Relaxed structures from a DFT study of an O vacancy near the interface of amorphous SiO2 on amorphous InGaZnO4 (model 2)

They can include metastable forms and reference structures, such as a clean host or a free molecule. Learned potentials proposed many of the starting structures, and made any amorphous part.

A periodic cell (Ga40In40O299Si70Zn40), relaxed in HSE06:
489
Lattice="11 11 0 -11 11 0 0 0 26.7144" pbc="T T T"
In -2.67 5.669 0.04
In -2.65 16.657 0.049
In 0.018 9.04 0.076
O -7.456 9.066 0.121
O 3.563 9.101 0.055
O -4.051 12.384 0.116
O 6.972 12.37 0.129
In 0.023 20.02 0.1
Zn -1.988 12.134 0.201
Zn 9.027 12.131 0.209
O -3.761 3.865 0.511
O -3.764 14.87 0.518
Zn -0.294 3.512 0.627
Zn -0.292 14.498 0.618
O -4.28 6.859 0.729
O 6.754 6.843 0.755
O -4.16 9.429 0.913
O 6.832 9.41 0.922
Zn -5.115 11.082 0.94
Zn 5.89 11.069 0.933
O 9.767 10.542 0.99
O -1.236 10.551 0.984
Ga -8.441 10.536 1.109
Ga 2.567 10.549 1.079
Zn 2.727 7.611 1.204
Zn 2.709 18.572 1.228
O -1.187 7.87 1.364
O -1.185 18.854 1.38
O -1.498 2.387 1.749
Zn 2.336 2.583 1.74
O 4.001 6.295 1.71
O -1.506 13.384 1.738
Zn 2.336 13.594 1.717
O 3.999 17.26 1.716
O 1.514 9.185 1.793
O -6.757 11.021 1.806
O 4.247 11.014 1.797
O 1.488 20.174 1.806
O 0.978 4.083 2.038
O -1.953 5.328 2.05
O 0.974 15.083 2.028
O 1.648 11.87 2.132
O -1.94 16.316 2.059
O -9.354 11.862 2.161
Zn -0.265 6.524 2.33
In -2.467 9.235 2.274
In 8.535 9.228 2.281
Zn -0.252 17.505 2.333
Zn -0.434 0.753 2.434
Zn -0.432 11.758 2.419
In -3.094 3.424 2.59
In -5.242 6.663 2.599
In 5.761 6.666 2.608
In -3.094 14.421 2.595
O 1.515 6.845 2.934
O 1.524 17.836 2.945
O -7.476 14.37 2.966
O 3.514 14.356 2.968
In 2.874 5.291 3.193
In 2.883 16.279 3.216
O -4.394 13.025 3.393
O 6.607 13.028 3.392
O -3.516 7.644 3.453
O 7.49 7.644 3.465
Ga -6.437 10.278 3.491
Ga 4.565 10.276 3.485
O -2.067 10.826 3.535
O 8.933 10.824 3.537
O -4.233 5.075 3.645
Ga 1.653 8.596 3.624
O -4.229 16.075 3.648
Ga 1.644 19.591 3.637
O -7.462 8.774 3.738
O 3.546 8.77 3.735
Ga -2.494 5.981 3.8
O -4.641 10.199 3.781
O 6.36 10.2 3.78
In 0.1 14.634 3.845
Ga -2.489 16.979 3.803
In 0.096 3.634 3.851
Zn -6.195 13.418 4.022
Zn 4.806 13.416 4.019
O 0.16 1.653 4.228
Zn 1.919 11.824 4.24
O 0.17 12.651 4.212
Zn -9.087 11.828 4.271
O -1.845 4.053 4.374
O 4.455 6.277 4.424
O -0.909 6.686 4.402
Ga -3.636 11.671 4.425
Ga 7.363 11.673 4.422
O -1.84 15.047 4.377
O 4.456 17.282 4.428
O -0.903 17.679 4.406
O -7.138 11.641 4.514
O 3.859 11.639 4.505
O 0.928 10.014 4.6
O 0.922 21.012 4.612
O 1.553 4.668 5.089
Zn -4.112 8.687 5.121
Zn 6.885 8.69 5.126
Zn -0.905 11.121 5.136
Zn 10.086 11.115 5.146
O 1.557 15.661 5.09
Ga -5.256 16.154 5.332
Ga 5.745 16.156 5.33
Ga -7.279 7.733 5.469
Ga 3.721 7.732 5.465
O 1.791 7.795 5.544
O 1.79 18.793 5.55
O -2.377 12.346 5.648
O 8.615 12.346 5.65
O -6.432 14.676 5.59
O 4.566 14.679 5.584
O -5.966 9.024 5.983
O 5.031 9.025 5.984
Ga 2.777 3.647 6.142
In 0.254 6.362 6.11
O -4.361 6.731 6.14
O 6.636 6.729 6.143
O -2.691 9.572 6.108
O 8.311 9.574 6.11
Ga 2.779 14.641 6.146
In 0.255 17.359 6.117
O -4.832 11.973 6.262
O 6.159 11.976 6.263
O -8.654 12.842 6.275
O 2.361 12.835 6.287
In -1.991 3.248 6.389
O -3.953 4.23 6.41
In -1.986 14.247 6.392
O -3.95 15.229 6.409
Ga 1.1 9.498 6.453
In -6.685 11.076 6.53
In 4.301 11.086 6.528
Ga 1.098 20.499 6.463
O 0.007 10.994 6.903
O 0.003 21.993 6.912
O 3.95 6.702 7.043
O 3.952 17.706 7.048
O -1.453 5.319 7.086
O -1.452 16.316 7.09
Ga -3.264 5.799 7.323
O -8.303 9.9 7.27
O 2.694 9.9 7.27
Zn -3.143 11.39 7.287
Zn 7.847 11.39 7.288
Zn -4.84 13.699 7.283
Zn 6.156 13.7 7.286
Ga -3.263 16.798 7.323
Ga 0.881 1.516 7.403
O -0.144 3.032 7.379
O -0.129 8.345 7.439
Ga 0.887 12.512 7.406
O -0.135 14.031 7.376
O -0.129 19.345 7.445
Zn -5.444 7.752 7.505
Zn 5.551 7.752 7.504
Ga -1.951 8.843 7.581
Ga -1.951 19.844 7.584
O 2.813 4.14 7.899
O 2.815 15.142 7.901
O -2.951 13.283 8.136
O 8.043 13.283 8.135
O 1.044 6.109 8.17
O 1.044 17.108 8.173
O -2.789 7.4 8.341
O -2.786 18.398 8.341
Ga 2.948 5.975 8.371
Ga 2.949 16.977 8.374
Zn -0.084 4.544 8.601
O -6.598 11.63 8.602
O 4.399 11.63 8.605
Zn -0.083 15.541 8.603
O -2.633 10.122 8.788
O 8.363 10.122 8.79
Zn -7.682 13.526 8.879
Zn 3.315 13.529 8.886
O -5.599 14.083 9.013
O 5.397 14.085 9.017
O -3.835 5.276 9.067
O 5.412 8.75 9.069
O -5.585 8.753 9.067
O -9.367 12.482 9.084
O 1.631 12.484 9.09
O -3.831 16.272 9.067
Ga 0.637 7.833 9.227
In -7.461 9.715 9.179
In 3.538 9.714 9.178
Ga 0.637 18.832 9.232
O 2.545 7.753 9.549
O 2.544 18.755 9.552
Ga -2.411 2.71 9.816
O 4.148 5.773 9.819
Ga -2.32 6.204 9.825
Ga -2.408 13.71 9.818
O 4.145 16.775 9.823
Ga -2.317 17.202 9.824
Ga -5.363 15.67 9.92
Ga 5.634 15.673 9.922
O 0.477 9.585 10.043
Zn -1.189 10.586 10.035
Zn 9.809 10.587 10.036
O -1.528 4.404 10.129
O -1.523 15.403 10.133
O 0.474 20.583 10.05
O -1.058 1.52 10.188
O -0.706 7.097 10.233
O -1.057 12.52 10.194
O -0.704 18.094 10.237
In -3.978 8.99 10.301
In 7.02 8.99 10.3
In -5.721 12.37 10.41
In 5.274 12.368 10.412
Ga 0.673 1.997 10.534
Ga 0.674 13 10.542
O 1.029 3.792 10.901
O -7.306 13.649 10.854
O 3.693 13.65 10.862
O 1.03 14.793 10.916
Ga 3.663 7.08 11.146
O -7.543 10.563 11.063
O 3.457 10.56 11.064
O -3.654 13.173 11.11
O 7.343 13.172 11.108
O -3.159 7.157 11.181
Ga 3.662 18.081 11.151
O -3.158 18.157 11.177
O -4.921 10.659 11.299
O 6.078 10.658 11.298
O -2.303 9.756 11.533
O 8.697 9.756 11.534
Ga 2.73 3.898 11.686
In -9.458 10.107 11.747
In 1.539 10.108 11.744
Ga 2.732 14.899 11.699
O -5.08 15.763 11.746
O 5.912 15.769 11.749
Zn -0.441 4.679 11.913
O -5.744 7.873 11.895
O 5.254 7.872 11.894
Zn -0.438 15.684 11.924
O 0.902 1.096 12.11
O 0.904 12.099 12.118
O 2.973 5.67 12.25
In -1.378 18.965 12.248
In -1.38 7.962 12.25
O 2.661 8.255 12.279
O 2.974 16.674 12.258
O 2.666 19.259 12.284
In -3.393 11.421 12.442
In 7.602 11.42 12.442
Zn -4.09 14.406 12.69
Zn 6.901 14.406 12.682
O -0.268 6.318 12.833
In -4.348 6.44 12.777
In -6.642 9.648 12.756
In 4.352 9.643 12.761
O -0.265 17.324 12.84
In -4.346 17.438 12.77
Zn 1.426 7.036 13.171
Zn 1.423 18.052 13.188
O 0.267 9.069 13.291
O 0.276 20.064 13.304
O 2.606 3.407 13.456
O -4.825 12.84 13.496
O 6.171 12.843 13.495
O 2.606 14.416 13.471
O -0.676 3.462 13.615
O -2.94 4.734 13.562
O -0.671 14.479 13.641
O -2.939 15.738 13.576
O -2.876 7.593 13.836
O -8.585 10.479 13.801
O 2.413 10.47 13.8
O -2.877 18.595 13.828
In 0.941 2.115 13.884
O -2.057 11.697 13.873
O 8.94 11.688 13.871
In 0.939 13.121 13.892
O -5.441 10.483 14.18
O 5.553 10.489 14.178
In 3.449 5.079 14.273
In 3.447 16.095 14.282
O -5.742 6.224 14.434
O 5.258 6.21 14.417
Si 1.103 9.848 14.478
Si 1.11 20.853 14.486
Si -1.839 4.089 14.587
Si -1.839 15.102 14.61
Si -5.404 11.991 14.758
Si 5.592 11.995 14.758
O -10.861 11.061 15.002
O 0.14 11.057 15.004
O 2.141 6.491 15.062
O 2.146 17.511 15.076
Si -1.498 10.967 15.162
Si 9.502 10.962 15.16
O -6.847 12.55 15.248
O 4.15 12.554 15.253
O -2.695 3.01 15.444
Si -2.86 8.099 15.37
O -2.048 9.478 15.362
O 8.961 9.469 15.362
Si -2.876 19.104 15.36
O -2.698 14.019 15.46
O 3.993 8.218 15.611
O 1.622 2.45 15.73
Si -5.724 7.234 15.735
Si 5.271 7.23 15.708
O -6.998 8.229 15.651
O 1.401 8.896 15.741
O 1.619 13.444 15.739
O -1.15 5.002 15.76
O -4.421 8.142 15.826
O 6.557 8.164 15.79
O -1.163 16.016 15.794
O 1.415 19.915 15.758
Si 2.487 7.751 16.034
O -4.411 12.133 16.044
O 6.586 12.135 16.044
Si -7.857 13.41 16.144
Si 3.142 13.421 16.145
Si 2.491 18.763 16.061
O 3.837 3.991 16.171
O 3.833 15.001 16.172
O -2.159 7.211 16.5
O -1.83 11.769 16.514
O 9.165 11.762 16.511
Si -3.031 12.84 16.503
Si 7.971 12.839 16.496
O -2.22 18.207 16.508
O -5.936 6.22 16.979
O 5.082 6.216 16.957
Si -1.614 5.821 17.08
Si -1.652 16.837 17.108
Si 4.633 4.742 17.429
Si 4.633 15.738 17.437
O 2.512 7.473 17.607
O 2.488 18.475 17.634
O -7.859 12.945 17.676
O 3.151 12.978 17.684
O -5.105 14.871 17.833
O 5.913 14.878 17.806
O -2.771 5.048 17.899
O -2.794 16.041 17.925
O -3.061 13.395 18.017
O 7.951 13.404 18.008
O -0.465 6.164 18.164
O -0.539 17.233 18.211
O 0.721 0.787 18.433
O 0.762 11.787 18.449
Si -3.623 3.822 18.495
Si -3.637 14.806 18.516
O 3.649 4.842 18.675
O 3.66 15.803 18.694
Si -8.996 12.759 18.801
Si 2.017 12.795 18.81
Si 2.556 7.92 19.158
Si 2.532 18.905 19.192
O 1.417 3.18 19.293
O -1.083 9.768 19.286
O 1.379 14.203 19.281
O -8 9.431 19.414
O 2.951 9.47 19.352
O 9.753 9.852 19.369
Si -0.107 11.045 19.61
Si 10.843 11.059 19.605
Si -0.148 6.54 19.713
O 1.126 7.523 19.765
Si -0.215 17.611 19.761
O 1.077 18.571 19.785
O 3.648 7.079 19.985
O -8.115 12.052 19.965
O 2.909 12.095 19.973
O 3.595 18.03 20.014
O -3.691 3.879 20.096
O -3.693 14.849 20.12
Si 3.799 5.49 20.157
Si 3.776 16.449 20.182
O -0.977 1.199 20.431
O -1.301 7.421 20.448
O -1.053 12.121 20.385
O 0.129 5.145 20.503
Si -8.432 10.565 20.496
Si 2.607 10.595 20.48
O 0.091 16.193 20.515
O -1.368 18.503 20.512
Si -1.683 8.985 20.618
O -10.024 10.441 20.592
Si 1.274 4.007 20.675
O 1.014 10.518 20.673
Si 1.215 15.025 20.667
O 5.253 5.297 20.759
O 5.222 16.263 20.804
Si -1.787 20.071 20.756
O 2.654 4.785 21.037
O -3.274 9.049 20.966
O 2.616 15.752 21.049
Si -4.526 15.457 21.368
Si 6.484 15.453 21.365
O 1.023 2.908 21.829
O 3.376 10.379 21.849
Si -1.592 11.578 21.82
O 0.932 13.901 21.791
O -1.155 9.97 21.853
O 9.926 10.051 21.934
O -7.785 10.424 21.94
O -3.21 11.522 21.921
O 7.848 11.521 21.882
Si 9.465 11.651 21.856
O -3.61 5.459 22.208
O 5.848 9.757 22.167
Si 7.456 9.932 22.172
Si -3.733 9.994 22.232
O 5.905 14.236 22.243
O -3.623 16.46 22.218
O -5.322 9.865 22.311
O -5.159 14.269 22.25
Si 4.593 10.498 22.88
O -0.95 1.609 23.006
Si -6.588 10.59 22.986
O -0.967 12.515 22.968
Si 0.495 2.317 23.224
Si 0.45 13.277 23.189
O 5.028 12.005 23.253
O -6.15 12.101 23.324
O -1.358 4.966 23.415
O -2.161 7.373 23.372
O -1.358 16.001 23.404
O -2.2 18.398 23.367
Si -2.723 5.851 23.495
Si -2.732 16.864 23.501
Si 5.36 13.54 23.57
Si -5.716 13.618 23.597
O -3.138 9.692 23.718
O 7.923 9.735 23.739
O -9.599 12.242 24.044
O 1.383 12.227 24.014
O 3.976 14.211 24.145
O 4.067 9.822 24.237
O -7.062 14.348 24.179
O 0.472 14.482 24.245
O 0.533 3.523 24.278
O 0.939 6.041 24.297
O 0.964 16.999 24.29
Si -2.109 8.628 24.393
O -7.076 9.905 24.351
Si -2.088 19.633 24.414
Si -0.207 4.918 24.521
Si -0.208 15.903 24.507
O 6.485 13.741 24.73
O -4.563 13.777 24.734
O 3.248 7.34 24.771
O 3.247 18.351 24.788
O -3.471 5.589 24.87
O -0.684 9.144 24.86
O -3.463 16.595 24.882
O -0.639 20.088 24.875
Si 4.068 8.635 25.317
Si 2.083 6.393 25.384
Si -6.973 8.659 25.36
Si 2.105 17.358 25.38
O 5.629 8.237 25.475
O -5.392 8.32 25.464
Si 1.209 12.276 25.641
Si 1.218 1.285 25.67
Si 3.462 3.53 25.709
Si 3.493 14.473 25.663
O -2.815 8.119 25.792
O 2.841 15.938 25.829
O -2.795 19.128 25.812
O 2.781 4.977 25.902
O -0.773 15.911 26.046
O -0.777 4.927 26.057
O -0.205 1.839 26.193
O 1.551 10.822 26.244
O -0.208 12.829 26.183
O 2.377 13.371 26.236
O 2.377 2.39 26.268
O -9.442 10.832 26.272
Si 6.371 13.825 26.347
Si -4.651 13.847 26.355
Si -4.232 8.209 26.549
O 1.355 7.174 26.59
Si 6.784 8.185 26.565
O 4.774 14.121 26.63
O 1.365 18.103 26.603
O -6.243 14.166 26.654
